Relaxed structures from a DFT study of a Si vacancy near the interface of HfO2 on Si(001)

They can include metastable forms and reference structures, such as a clean host or a free molecule. Learned potentials proposed many of the starting structures, and made any amorphous part.

A periodic cell (H4Hf39O90Si103, charge -2), relaxed in r2SCAN:
236
Lattice="10.8885 0 0 0 10.8885 0 -0.3885 -0.5417 31.6355" pbc="T T T"
O 1.409 9.355 0.149
O 1.258 4.157 0.275
Si 7.697 8.383 0.393
Si 0.216 10.459 0.404
Si 5.48 10.757 0.502
Si 2.449 3.054 0.556
Si 5.892 4.951 0.73
Si 0.03 5.182 0.658
Si 2.47 8.228 0.695
Si 7.521 3.166 0.763
Si 1.283 1.298 1.696
Si 9.397 9.456 1.718
Si 6.643 1.344 1.927
Si 4.043 4.074 1.938
Si 6.755 6.783 1.9
Si 4.007 9.51 1.891
Si 9.372 4.019 1.954
Si 1.209 6.744 1.967
Si 2.615 0.005 3.198
Si 8.105 -0.035 3.162
Si 10.79 2.592 3.177
Si 5.347 8.117 3.244
Si 10.703 8.136 3.228
Si 5.29 2.653 3.333
Si 2.654 5.428 3.276
Si 8.112 5.466 3.317
Si 9.435 1.291 4.589
Si 1.266 4.004 4.556
Si 6.703 4.06 4.619
Si 3.98 6.789 4.641
Si 1.228 9.51 4.554
Si 6.733 9.5 4.558
Si 3.939 1.299 4.663
Si 9.451 6.789 4.684
Si 5.354 -0.065 5.962
Si 10.775 -0.049 5.967
Si 2.593 2.683 5.991
Si 8.086 2.681 5.956
Si -0.057 5.384 5.961
Si 5.334 5.407 5.99
Si 2.59 8.148 5.954
Si 8.053 8.155 5.976
Si 1.231 1.318 7.334
Si 6.703 1.322 7.323
Si 9.468 4.036 7.327
Si 6.701 6.784 7.325
Si 3.974 9.469 7.328
Si 9.416 9.491 7.349
Si 3.967 4.043 7.357
Si 1.276 6.753 7.352
Si 8.091 5.423 8.64
Si 2.606 -0.042 8.663
Si 8.054 -0.035 8.706
Si -0.063 2.695 8.734
Si 5.338 2.672 8.704
Si 5.313 8.089 8.709
Si 10.777 8.115 8.697
Si 2.623 5.396 8.751
Si 6.739 4.085 9.997
Si 1.268 9.478 10.041
Si 6.659 9.478 10.044
Si 3.929 1.305 10.05
Si 9.431 1.339 10.051
Si 4.006 6.711 10.136
Si 9.432 6.74 10.065
Si 1.33 4.003 10.169
Si -0.067 -0.002 11.389
Si 5.282 -0.046 11.399
Si 8.037 2.707 11.367
Si 2.615 8.118 11.42
Si 8.01 8.101 11.381
Si 5.382 5.298 11.49
Si -0.104 5.374 11.45
Si 2.799 2.703 11.591
Si 6.348 1.652 12.617
Si 9.335 9.563 12.623
Si 1.276 1.343 12.824
Si 9.366 4.055 12.815
Si 1.331 6.694 12.777
Si 6.683 6.743 12.805
Si 3.903 9.503 12.827
Si 4.57 3.719 13.127
Si 7.837 0.19 13.775
Si 10.689 8.127 13.958
Si 2.857 5.252 14.115
Si 5.235 8.068 14.144
Si -0.101 2.732 14.179
Si 7.947 5.333 14.232
Si 2.575 -0.004 14.262
Si 6.656 9.629 15.134
Si 9.162 1.391 15.278
Si 6.204 3.992 15.27
Si 9.454 6.742 15.393
Si 1.081 9.449 15.404
Si 4.001 1.361 15.534
Si 1.374 4.077 15.534
Si 3.91 6.734 15.67
Si 8.112 8.362 16.376
Si 10.271 -0.239 16.512
Si 7.416 2.363 16.567
Si 1.951 7.657 16.635
Si 5.474 -0.006 16.725
Si 0.35 5.87 16.683
Si 2.951 2.913 16.913
Si 5.142 5.183 17.08
O 9.151 9.513 17.184
O 6.58 1.115 17.308
O 6.989 7.681 17.302
H 7.98 3.158 17.704
O 4.048 4.001 17.673
O 10.557 0.457 17.995
O 5.02 9.87 17.995
H 2.129 8.063 18.05
O -0.011 5.43 18.21
O 2.381 2.386 18.391
O 5.785 5.745 18.509
Hf 5.957 8.008 18.968
Hf 9.189 10.243 19.262
Hf 0.96 1.396 19.42
O 7.678 9 19.404
O 1.641 10.3 19.528
O 3.885 7.886 19.567
Hf 3.651 9.995 19.669
O 10.542 2.845 19.764
O 8.565 6.178 19.835
O 8.046 0.906 19.856
O 4.265 1.067 19.948
Hf 10.092 4.871 19.919
O 5.914 3.013 20.023
Hf 3.867 3.185 20.074
O 10.079 8.759 20.273
Hf 6.784 4.98 20.374
O 2.426 4.573 20.468
O 8.458 3.79 20.585
O 5.439 9.753 20.635
Hf 6.201 0.94 20.734
O 6.486 7.149 20.718
O 10.446 0.385 20.764
O 4.769 5.083 20.994
O 2.015 1.963 21.064
Hf 3.303 6.622 21.101
Hf 8.349 7.855 21.14
Hf 9.177 2.035 21.322
Hf 0.818 9.585 21.443
O 0.296 5.271 21.528
O 1.472 7.648 21.559
O 2.905 10.082 21.622
O 7.581 9.903 21.889
O 7.292 1.966 22.142
O 3.971 2.917 22.184
Hf 1.636 3.8 22.251
O 4.379 7.67 22.31
O 6.852 4.972 22.447
O 9.093 6.353 22.412
O -0.268 2.821 22.545
O 5.226 0.524 22.63
Hf 3.184 0.907 22.678
Hf 5.658 9.119 22.71
O 10.128 8.729 22.824
O 3.002 5.437 22.914
Hf 0.118 6.759 22.973
Hf 4.981 4.523 23.16
O 7.363 7.965 23.243
O 1.002 -0.282 23.269
O 9.158 0.775 23.412
O 2.002 2.244 23.665
Hf 8.58 9.75 23.694
Hf 6.773 1.499 24.044
O 0.827 5.038 24.042
Hf 7.776 6.01 23.987
Hf 0.167 1.474 24.061
O 5.982 3.255 24.327
O 1.605 7.719 24.328
O 6.609 10.367 24.43
O 3.278 -0.238 24.452
O 5.668 5.986 24.497
O 4.924 8.579 24.736
O 9.897 6.655 24.826
Hf 2.589 5.974 24.918
O 3.623 4.215 25.08
O 8.502 4.418 25.189
Hf 1.628 9.588 25.196
O 0.2 2.852 25.521
O 5.102 1.369 25.581
Hf 10.468 4.798 25.741
O 8.806 9.608 25.691
O 0.704 0.404 25.783
O 7.952 1.515 25.76
O 7.603 7.023 25.842
Hf 4.785 10.289 25.832
Hf 5.627 7.254 26.083
Hf 4.322 2.986 26.419
O 1.37 5.623 26.518
O 3.616 6.803 26.488
Hf 9.371 7.768 26.545
O 0.307 8.716 26.693
O 3.043 9.464 26.724
Hf 7.749 3.291 26.826
O 5.89 4.188 26.877
O 6.192 9.203 27.033
Hf 7.97 -0.12 27.286
Hf 0.435 1.821 27.34
O 2.45 2.687 27.35
O 9.729 3.374 27.341
O 9.864 5.989 27.499
O 4.457 0.335 27.923
O 9.789 0.479 27.856
O 7.087 1.722 28.023
Hf 2.254 6.613 28.084
O 6.041 6.749 28.127
O 8.864 8.883 28.207
O 1.403 0.201 28.529
O 4.689 2.955 28.748
O 7.787 4.348 28.723
O 3.617 5.279 28.706
Hf -0.108 9.704 28.668
Hf 3.079 9.895 28.685
Hf 5.804 4.89 28.87
O 1.619 8.42 28.939
Hf 10.025 4.61 29.012
O 0.471 2.949 29.094
O 6.931 -0.429 29.154
Hf 2.445 3.596 29.173
O 1.139 5.335 29.172
Hf 6.381 8.496 29.183
Hf 5.602 1.167 29.27
O 4.415 8.576 29.339
O 7.514 7.369 30.49
O 10.236 10.194 30.521
O 2.771 2.394 30.73
O 4.603 0.12 30.778
O 5.397 4.83 30.802
H 7.333 2.262 30.925
O 9.785 5.078 30.927
H 2.723 7.003 31.17
O 6.18 9.053 31.62

A periodic cell (H4Hf39O90Si103, charge -2), relaxed in r2SCAN:
236
Lattice="10.8885 0 0 0 10.8885 0 -0.3885 -0.5417 31.6355" pbc="T T T"
O 1.328 9.337 0.147
O 1.191 4.14 0.27
Si 7.637 8.376 0.378
Si 0.159 10.469 0.391
Si 5.363 10.71 0.427
Si 2.405 3.062 0.534
Si 10.867 5.181 0.648
Si 7.446 3.171 0.729
Si 5.83 4.965 0.715
Si 2.392 8.212 0.682
Si 1.234 1.302 1.67
Si 9.325 9.469 1.687
Si 6.536 1.332 1.841
Si 9.303 4.018 1.922
Si 3.979 4.091 1.918
Si 6.695 6.786 1.889
Si 3.928 9.495 1.872
Si 1.138 6.74 1.963
Si 8.011 -0.026 3.104
Si 10.726 2.592 3.14
Si 2.548 0.006 3.174
Si 5.28 8.115 3.222
Si 10.624 8.144 3.199
Si 5.219 2.65 3.287
Si 2.588 5.429 3.256
Si 8.048 5.463 3.294
Si 9.35 1.295 4.535
Si 1.198 4.005 4.52
Si 1.151 9.515 4.522
Si 6.663 9.51 4.521
Si 3.872 1.304 4.63
Si 6.628 4.056 4.58
Si 3.908 6.789 4.61
Si 9.379 6.796 4.656
Si 5.285 -0.06 5.923
Si 10.687 -0.042 5.924
Si 8.012 2.682 5.911
Si 10.769 5.39 5.917
Si 2.514 8.146 5.91
Si 7.979 8.166 5.945
Si 2.521 2.685 5.956
Si 5.259 5.408 5.954
Si 1.144 1.329 7.289
Si 6.64 1.319 7.285
Si 3.895 4.045 7.324
Si 9.392 4.047 7.264
Si 1.202 6.761 7.312
Si 6.614 6.8 7.286
Si 3.897 9.47 7.27
Si 9.347 9.495 7.323
Si 2.508 -0.066 8.589
Si 8.036 5.45 8.568
Si 7.984 -0.032 8.682
Si 5.278 2.672 8.659
Si 10.725 2.71 8.682
Si 2.548 5.408 8.708
Si 5.226 8.113 8.673
Si 10.711 8.118 8.669
Si 3.848 1.267 9.949
Si 6.712 4.096 9.914
Si 9.362 1.345 10.026
Si 9.357 6.747 10.026
Si 1.209 9.467 10.018
Si 6.581 9.489 10.023
Si 1.189 4.055 10.101
Si 3.904 6.751 10.092
Si 7.995 2.741 11.342
Si 5.187 -0.038 11.37
Si 10.741 -0.019 11.357
Si 2.597 2.632 11.399
Si 5.34 5.337 11.351
Si 2.498 8.094 11.444
Si 7.942 8.105 11.351
Si 10.715 5.447 11.457
Si 6.267 1.696 12.559
Si 4.464 3.51 12.579
Si 9.213 9.615 12.617
Si 1.214 1.299 12.797
Si 9.347 4.058 12.817
Si 6.633 6.715 12.767
Si 3.851 9.477 12.81
Si 1.224 6.711 12.865
Si 7.758 0.253 13.788
Si 10.591 8.178 13.903
Si 5.239 8.059 14.113
Si 2.551 -0.011 14.248
Si -0.068 2.735 14.171
Si 7.911 5.343 14.23
Si 3.904 4.402 14.653
Si 6.662 9.605 15.139
Si 9.171 1.392 15.28
Si 9.465 6.731 15.373
Si 1.065 9.413 15.359
Si 1.56 3.993 15.491
Si 6.285 4.079 15.546
Si 3.98 1.317 15.588
Si 4.039 6.626 15.621
Si 8.132 8.343 16.405
Si 10.299 -0.253 16.511
Si 2.022 7.556 16.458
Si 0.433 5.798 16.57
Si 5.492 -0.041 16.742
Si 7.472 2.326 16.673
Si 2.999 2.9 17.006
Si 5.2 5.248 17.249
O 9.171 9.512 17.189
O 6.605 1.066 17.343
O 7.005 7.701 17.353
H 8.095 3.036 17.831
O 4.089 4.026 17.788
H 2.293 7.931 17.873
O 10.599 0.459 17.987
O 5.036 9.861 18.023
O 0.044 5.367 18.104
O 2.483 2.358 18.491
O 5.816 5.809 18.672
Hf 6 8.027 19.047
Hf 9.235 10.255 19.269
Hf 1 1.386 19.448
O 7.734 9.011 19.439
O 1.68 10.291 19.536
O 3.912 7.898 19.603
Hf 3.685 9.999 19.698
O 10.592 2.846 19.766
O 8.095 0.918 19.877
Hf 10.155 4.878 19.864
O 8.636 6.197 19.851
O 4.324 1.065 20.009
O 5.973 3.03 20.06
Hf 3.928 3.184 20.109
O 10.145 8.773 20.258
O 2.482 4.573 20.494
Hf 6.849 4.996 20.459
O 8.529 3.81 20.596
O 5.487 9.741 20.653
O 10.488 0.392 20.78
Hf 6.257 0.931 20.773
O 6.56 7.178 20.808
O 2.046 1.953 21.101
O 4.823 5.093 21.066
Hf 3.341 6.619 21.131
Hf 8.436 7.877 21.172
Hf 9.222 2.052 21.341
O 0.325 5.269 21.504
Hf 0.856 9.582 21.463
O 1.508 7.644 21.577
O 2.933 10.086 21.645
O 7.628 9.917 21.908
O 7.336 1.98 22.174
O 4.013 2.914 22.22
Hf 1.668 3.799 22.264
O 4.409 7.677 22.341
O 9.125 6.337 22.433
O 6.903 4.934 22.511
O -0.225 2.826 22.563
O 5.273 0.514 22.658
Hf 3.23 0.909 22.697
Hf 5.717 9.102 22.73
O 10.139 8.71 22.793
O 3.024 5.444 22.935
Hf 0.15 6.747 22.974
Hf 5.004 4.525 23.199
O 1.012 -0.3 23.3
O 7.425 7.978 23.284
O 9.201 0.788 23.43
O 2.043 2.241 23.687
Hf 8.624 9.765 23.717
O 0.853 5.04 24.049
Hf 7.825 6.018 24.017
Hf 0.208 1.474 24.08
Hf 6.806 1.497 24.074
O 1.624 7.731 24.34
O 5.977 3.243 24.393
O 6.675 10.369 24.445
O 3.303 -0.238 24.471
O 5.714 5.996 24.514
O 4.971 8.595 24.749
O 9.935 6.662 24.841
Hf 2.612 6 24.934
O 3.654 4.243 25.085
O 8.542 4.422 25.217
Hf 1.662 9.594 25.232
O 0.24 2.861 25.536
O 5.139 1.345 25.598
O 8.863 9.617 25.711
O 0.739 0.411 25.806
O 7.991 1.518 25.782
Hf 10.512 4.807 25.758
O 7.647 7.033 25.864
Hf 4.79 10.284 25.868
Hf 5.669 7.261 26.089
Hf 4.381 2.999 26.392
O 1.408 5.654 26.539
O 3.653 6.836 26.484
Hf 9.411 7.774 26.565
O 0.35 8.716 26.725
Hf 7.797 3.29 26.847
O 3.062 9.496 26.771
O 5.936 4.187 26.894
O 6.231 9.207 27.051
Hf 8.005 -0.129 27.307
O 2.508 2.696 27.339
Hf 0.478 1.83 27.353
O 9.773 3.383 27.359
O 9.899 5.995 27.512
O 4.5 0.332 27.936
O 9.821 0.497 27.863
O 7.105 1.71 28.036
Hf 2.325 6.666 28.105
O 6.103 6.736 28.113
O 8.899 8.897 28.218
O 1.437 0.223 28.553
O 7.825 4.336 28.741
O 3.672 5.293 28.675
Hf -0.068 9.722 28.677
O 4.73 2.956 28.77
Hf 3.126 9.932 28.778
Hf 5.854 4.893 28.877
Hf 10.091 4.627 29.017
O 1.646 8.459 28.987
O 0.532 2.977 29.092
O 6.939 -0.439 29.192
Hf 2.508 3.62 29.151
O 1.2 5.368 29.181
Hf 6.367 8.485 29.173
Hf 5.634 1.17 29.279
O 4.387 8.46 29.254
O 7.488 7.355 30.485
O 10.211 10.233 30.509
O 4.439 -0.019 30.654
O 2.775 2.425 30.733
O 5.361 4.864 30.795
H 7.265 2.29 30.884
O 9.771 5.113 30.913
H 2.655 6.989 31.163
O 6.091 9.018 31.578

A periodic cell (H4Hf39O90Si103, charge -2), relaxed in r2SCAN:
236
Lattice="10.8885 0 0 0 10.8885 0 -0.3885 -0.5417 31.6355" pbc="T T T"
O 1.392 9.348 0.151
O 1.243 4.149 0.275
Si 7.684 8.381 0.387
Si 0.205 10.459 0.401
Si 5.443 10.739 0.473
Si 2.443 3.056 0.551
Si 5.879 4.956 0.726
Si 0.02 5.179 0.656
Si 2.453 8.22 0.694
Si 7.504 3.166 0.754
Si 1.276 1.298 1.69
Si 9.381 9.458 1.711
Si 6.613 1.336 1.897
Si 9.358 4.016 1.947
Si 4.03 4.079 1.935
Si 6.745 6.783 1.898
Si 3.99 9.502 1.888
Si 1.194 6.739 1.969
Si 8.082 -0.034 3.146
Si 2.603 0.003 3.194
Si 10.779 2.591 3.169
Si 5.335 8.114 3.242
Si 10.687 8.136 3.223
Si 5.277 2.648 3.32
Si 2.641 5.427 3.277
Si 8.101 5.463 3.313
Si 1.214 9.508 4.549
Si 9.417 1.29 4.577
Si 1.253 4.001 4.552
Si 6.69 4.055 4.61
Si 3.968 6.787 4.64
Si 6.72 9.5 4.552
Si 3.928 1.297 4.657
Si 9.439 6.787 4.679
Si 8.074 2.679 5.95
Si 5.343 -0.066 5.957
Si 10.759 -0.05 5.958
Si 2.582 2.68 5.986
Si -0.068 5.383 5.958
Si 5.322 5.402 5.985
Si 2.578 8.147 5.951
Si 8.04 8.154 5.971
Si 1.218 1.316 7.327
Si 6.693 1.321 7.319
Si 9.457 4.034 7.322
Si 1.265 6.752 7.348
Si 6.689 6.782 7.32
Si 3.963 9.469 7.324
Si 9.404 9.489 7.344
Si 3.956 4.04 7.353
Si 8.081 5.422 8.636
Si 2.594 -0.043 8.658
Si 8.044 -0.036 8.703
Si -0.074 2.694 8.729
Si 5.328 2.671 8.701
Si 2.613 5.394 8.748
Si 5.302 8.088 8.704
Si 10.767 8.115 8.694
Si 3.919 1.304 10.046
Si 9.422 1.338 10.048
Si 6.73 4.083 9.994
Si 1.258 9.477 10.038
Si 6.649 9.477 10.041
Si 3.998 6.71 10.132
Si 9.423 6.739 10.061
Si 1.32 4.001 10.165
Si -0.075 -0.002 11.387
Si 5.274 -0.045 11.396
Si 8.029 2.706 11.365
Si -0.112 5.373 11.447
Si 2.607 8.118 11.417
Si 8.002 8.1 11.377
Si 5.375 5.299 11.486
Si 2.79 2.702 11.587
Si 6.34 1.652 12.617
Si 9.328 9.562 12.621
Si 1.269 1.342 12.822
Si 9.36 4.054 12.813
Si 1.325 6.692 12.774
Si 6.676 6.743 12.803
Si 3.897 9.502 12.825
Si 4.562 3.719 13.123
Si 7.833 0.19 13.773
Si 10.685 8.127 13.956
Si 2.851 5.252 14.113
Si 5.231 8.068 14.143
Si -0.106 2.732 14.178
Si 7.942 5.334 14.23
Si 2.57 -0.003 14.26
Si 6.653 9.629 15.133
Si 9.158 1.39 15.277
Si 6.202 3.993 15.27
Si 9.45 6.741 15.392
Si 1.077 9.448 15.402
Si 3.998 1.359 15.534
Si 1.371 4.076 15.533
Si 3.907 6.733 15.668
Si 8.111 8.363 16.376
Si 10.269 -0.238 16.512
Si 7.415 2.364 16.566
Si 1.948 7.656 16.634
Si 5.473 -0.006 16.725
Si 0.347 5.869 16.683
Si 2.951 2.913 16.912
Si 5.142 5.184 17.08
O 9.149 9.514 17.184
O 6.58 1.115 17.308
O 6.987 7.681 17.301
H 7.977 3.159 17.705
O 4.049 4 17.673
O 10.558 0.456 17.995
H 2.129 8.062 18.049
O 5.022 9.87 17.995
O -0.012 5.429 18.21
O 2.382 2.388 18.391
O 5.784 5.745 18.509
Hf 5.96 8.008 18.969
Hf 9.191 10.244 19.264
Hf 0.962 1.396 19.422
O 7.681 8.999 19.402
O 1.645 10.302 19.529
O 3.888 7.888 19.567
Hf 3.655 9.997 19.67
O 10.545 2.845 19.766
O 8.567 6.176 19.835
O 8.049 0.908 19.859
O 4.269 1.07 19.948
Hf 10.095 4.87 19.922
O 5.918 3.015 20.024
Hf 3.87 3.187 20.074
O 10.083 8.761 20.274
Hf 6.788 4.98 20.377
O 2.432 4.576 20.468
O 8.462 3.79 20.59
O 5.444 9.757 20.636
Hf 6.204 0.945 20.736
O 6.489 7.149 20.72
O 10.449 0.386 20.765
O 4.774 5.085 20.997
O 2.02 1.966 21.064
Hf 3.309 6.625 21.102
Hf 8.353 7.856 21.141
Hf 9.181 2.035 21.327
Hf 0.823 9.588 21.446
O 0.302 5.273 21.529
O 1.478 7.65 21.559
O 2.91 10.083 21.622
O 7.59 9.901 21.886
O 7.295 1.968 22.148
O 3.975 2.918 22.184
Hf 1.642 3.803 22.252
O 4.385 7.674 22.312
O 9.1 6.353 22.411
O -0.261 2.823 22.546
O 6.857 4.968 22.451
O 5.229 0.524 22.631
Hf 3.187 0.907 22.68
Hf 5.666 9.122 22.711
O 10.136 8.73 22.825
O 3.007 5.442 22.914
Hf 0.125 6.762 22.973
Hf 4.983 4.525 23.161
O 7.37 7.965 23.241
O 1.01 -0.277 23.27
O 9.167 0.777 23.41
O 2.008 2.247 23.667
Hf 8.587 9.752 23.694
O 0.835 5.042 24.044
Hf 7.786 6.01 23.987
Hf 0.174 1.477 24.063
Hf 6.775 1.499 24.05
O 5.97 3.252 24.339
O 1.611 7.726 24.329
O 6.622 10.367 24.425
O 3.284 -0.238 24.455
O 5.678 5.987 24.497
O 4.933 8.583 24.738
O 9.907 6.657 24.827
Hf 2.595 5.984 24.919
O 3.628 4.225 25.077
O 8.512 4.419 25.193
Hf 1.637 9.592 25.206
O 0.211 2.857 25.523
O 5.111 1.361 25.583
Hf 10.48 4.803 25.743
O 8.818 9.612 25.692
O 0.711 0.407 25.785
O 7.96 1.517 25.76
O 7.615 7.029 25.837
Hf 4.784 10.287 25.843
Hf 5.639 7.255 26.08
Hf 4.34 2.993 26.404
O 1.38 5.637 26.522
O 3.628 6.813 26.485
Hf 9.38 7.772 26.546
O 0.317 8.718 26.7
O 3.046 9.478 26.74
Hf 7.764 3.291 26.83
O 5.905 4.188 26.878
O 6.204 9.205 27.034
Hf 7.979 -0.123 27.29
Hf 0.449 1.824 27.341
O 2.469 2.691 27.343
O 9.743 3.378 27.344
O 9.871 5.992 27.5
O 4.471 0.333 27.925
O 9.798 0.486 27.855
O 7.091 1.718 28.022
Hf 2.277 6.63 28.088
O 6.066 6.744 28.117
O 8.872 8.888 28.206
O 1.414 0.209 28.533
O 7.799 4.343 28.727
O 3.635 5.283 28.696
Hf -0.095 9.71 28.667
Hf 3.097 9.907 28.719
O 4.702 2.955 28.751
Hf 5.82 4.89 28.87
Hf 10.046 4.616 29.012
O 1.629 8.434 28.951
O 0.491 2.958 29.091
O 6.933 -0.432 29.163
Hf 2.466 3.603 29.164
O 1.158 5.346 29.171
Hf 6.382 8.49 29.177
Hf 5.611 1.167 29.271
O 4.41 8.532 29.306
O 7.511 7.364 30.487
O 10.235 10.201 30.517
O 4.543 0.064 30.729
O 2.778 2.406 30.731
O 5.391 4.841 30.799
H 7.324 2.271 30.914
O 9.787 5.085 30.923
H 2.708 6.997 31.169
O 6.155 9.04 31.604

A periodic cell (H4Hf39O90Si103, charge -1, net moment 1 μB), relaxed in r2SCAN:
236
Lattice="10.8885 0 0 0 10.8885 0 -0.3885 -0.5417 31.6355" pbc="T T T"
O 6.587 9.621 0.006
O 1.429 9.386 0.146
O 1.268 4.179 0.28
Si 7.707 8.404 0.395
Si 0.224 10.476 0.402
Si 5.508 10.788 0.523
Si 2.455 3.071 0.559
Si 5.904 4.966 0.728
Si 0.036 5.202 0.654
Si 2.486 8.254 0.691
Si 7.539 3.185 0.768
Si 1.287 1.318 1.696
Si 9.411 9.473 1.722
Si 6.668 1.37 1.947
Si 4.054 4.093 1.938
Si 6.763 6.801 1.898
Si 4.021 9.536 1.892
Si 9.383 4.042 1.96
Si 1.22 6.769 1.96
Si 2.624 0.027 3.196
Si 8.127 -0.016 3.171
Si 10.8 2.615 3.179
Si 5.357 8.138 3.243
Si 10.718 8.156 3.229
Si 5.305 2.678 3.337
Si 2.663 5.453 3.273
Si 8.122 5.49 3.317
Si 9.452 1.313 4.597
Si 1.275 4.029 4.553
Si 6.718 4.085 4.623
Si 3.989 6.815 4.641
Si 1.24 9.532 4.555
Si 6.744 9.52 4.557
Si 3.948 1.325 4.657
Si 9.46 6.812 4.682
Si 5.366 -0.036 5.952
Si 10.791 -0.027 5.972
Si 2.605 2.708 5.984
Si 8.102 2.703 5.961
Si -0.05 5.406 5.961
Si 5.343 5.429 5.986
Si 2.601 8.176 5.958
Si 8.063 8.175 5.975
Si 1.254 1.342 7.334
Si 6.711 1.348 7.319
Si 9.485 4.056 7.338
Si 1.281 6.777 7.346
Si 6.711 6.801 7.32
Si 3.989 9.509 7.324
Si 9.423 9.514 7.345
Si 3.976 4.066 7.351
Si 8.091 5.434 8.645
Si 2.628 -0.003 8.676
Si 8.06 -0.009 8.7
Si -0.034 2.714 8.739
Si 5.344 2.697 8.701
Si 2.633 5.421 8.74
Si -0.107 8.139 8.691
Si 5.327 8.124 8.686
Si 9.443 1.359 10.038
Si 6.724 4.103 10.008
Si 1.273 9.511 10.024
Si 6.668 9.501 10.034
Si 3.957 1.347 10.079
Si 4 6.769 10.099
Si 9.433 6.759 10.05
Si 1.356 4.036 10.179
Si 5.27 -0.058 11.404
Si -0.056 0.019 11.378
Si 8.07 2.749 11.355
Si -0.102 5.398 11.439
Si 8.021 8.121 11.366
Si 2.609 8.15 11.405
Si 5.385 5.397 11.453
Si 2.795 2.712 11.635
Si 6.601 1.436 12.588
Si 9.415 9.507 12.607
Si 1.264 1.349 12.845
Si 9.378 4.082 12.807
Si 1.308 6.74 12.758
Si 6.687 6.789 12.8
Si 3.888 9.508 12.834
Si 4.367 4.021 13.108
Si 7.98 0.059 13.802
Si 10.692 8.097 13.979
Si 5.223 8.085 14.149
Si -0.117 2.747 14.176
Si 7.92 5.333 14.198
Si 2.731 5.391 14.16
Si 2.55 -0.014 14.266
Si 6.102 3.951 15.108
Si 6.653 9.622 15.143
Si 9.168 1.398 15.286
Si 9.419 6.726 15.404
Si 1.051 9.453 15.417
Si 3.976 1.346 15.512
Si 1.329 4.086 15.539
Si 3.87 6.8 15.695
Si 7.335 2.364 16.448
Si 8.088 8.352 16.391
Si 10.248 -0.234 16.532
Si 5.447 -0.007 16.713
Si 0.316 5.87 16.704
Si 1.903 7.678 16.681
Si 2.907 2.893 16.892
Si 5.067 5.17 17.029
O 9.131 9.507 17.181
O 6.541 1.145 17.259
O 6.965 7.652 17.298
H 7.815 3.306 17.51
O 3.994 3.995 17.612
O 10.537 0.441 18.011
O 5.002 9.871 17.975
H 2.057 8.084 18.096
O -0.033 5.418 18.222
O 2.35 2.355 18.36
O 5.772 5.683 18.432
Hf 5.932 8.001 18.962
Hf 9.172 10.228 19.277
Hf 0.944 1.384 19.433
O 7.657 8.985 19.389
O 3.866 7.866 19.543
O 1.619 10.284 19.53
Hf 3.629 9.981 19.672
O 8.026 0.895 19.843
O 10.524 2.83 19.761
O 8.544 6.153 19.823
O 4.251 1.046 19.932
Hf 10.072 4.853 19.935
O 5.896 2.988 20.009
Hf 3.852 3.163 20.102
O 10.052 8.738 20.285
Hf 6.764 4.949 20.353
O 2.405 4.552 20.462
O 8.438 3.768 20.582
O 5.424 9.726 20.617
Hf 6.185 0.914 20.733
O 6.459 7.112 20.678
O 10.426 0.369 20.767
O 4.75 5.059 20.969
O 2.008 1.95 21.062
Hf 3.286 6.606 21.093
Hf 8.317 7.828 21.13
Hf 9.157 2.015 21.329
Hf 0.803 9.569 21.448
O 0.284 5.263 21.53
O 1.462 7.636 21.551
O 2.897 10.062 21.618
O 7.56 9.897 21.875
O 7.27 1.948 22.137
O 3.964 2.897 22.185
Hf 1.617 3.794 22.256
O 4.373 7.653 22.292
O 6.836 4.966 22.427
O 9.081 6.347 22.4
O 10.603 2.812 22.538
O 5.204 0.498 22.621
Hf 3.16 0.885 22.689
Hf 5.635 9.112 22.712
O 10.128 8.727 22.838
O 2.993 5.425 22.904
Hf 0.106 6.753 22.974
Hf 4.973 4.514 23.157
O 7.344 7.953 23.216
O 1.004 -0.279 23.257
O 9.147 0.762 23.396
O 1.984 2.238 23.662
Hf 8.564 9.739 23.684
Hf 6.758 1.491 24.046
O 0.816 5.028 24.036
Hf 7.762 5.998 23.979
Hf 0.151 1.466 24.06
O 5.976 3.251 24.32
O 1.596 7.708 24.32
O 6.594 10.357 24.425
O 3.264 -0.248 24.454
O 5.657 5.979 24.486
O 4.91 8.569 24.727
O 9.883 6.645 24.818
Hf 2.579 5.962 24.913
O 3.614 4.204 25.072
O 8.489 4.411 25.178
Hf 1.609 9.575 25.194
O 0.187 2.845 25.517
O 5.091 1.362 25.572
O 7.945 1.512 25.747
Hf 10.453 4.79 25.737
O 8.794 9.602 25.68
O 0.688 0.395 25.776
O 7.589 7.019 25.827
Hf 4.776 10.281 25.829
Hf 5.614 7.245 26.079
Hf 4.309 2.979 26.418
O 1.356 5.612 26.508
O 3.605 6.789 26.483
Hf 9.357 7.762 26.537
O 0.294 8.707 26.685
O 3.032 9.443 26.712
Hf 7.734 3.291 26.82
O 5.875 4.189 26.869
O 6.176 9.194 27.025
Hf 7.96 -0.12 27.275
Hf 0.422 1.816 27.337
O 2.436 2.682 27.346
O 9.716 3.37 27.335
O 9.85 5.983 27.491
O 4.438 0.329 27.916
O 9.777 0.473 27.852
O 7.075 1.721 28.007
Hf 2.233 6.601 28.075
O 6.023 6.751 28.126
O 8.851 8.877 28.198
O 1.389 0.193 28.52
O 4.676 2.953 28.739
O 7.772 4.347 28.715
O 3.6 5.276 28.708
Hf -0.126 9.698 28.667
Hf 3.057 9.882 28.663
Hf 5.788 4.888 28.864
O 1.604 8.408 28.93
Hf 10.008 4.604 29.008
O 6.924 -0.429 29.137
O 0.455 2.941 29.092
Hf 2.43 3.591 29.17
O 1.122 5.327 29.165
Hf 6.377 8.499 29.178
Hf 5.589 1.164 29.258
O 4.417 8.61 29.363
O 7.513 7.387 30.493
O 10.23 10.196 30.521
O 2.767 2.399 30.732
O 4.646 0.171 30.814
O 5.4 4.835 30.8
H 7.361 2.274 30.936
O 9.781 5.082 30.925
H 2.738 7.026 31.169
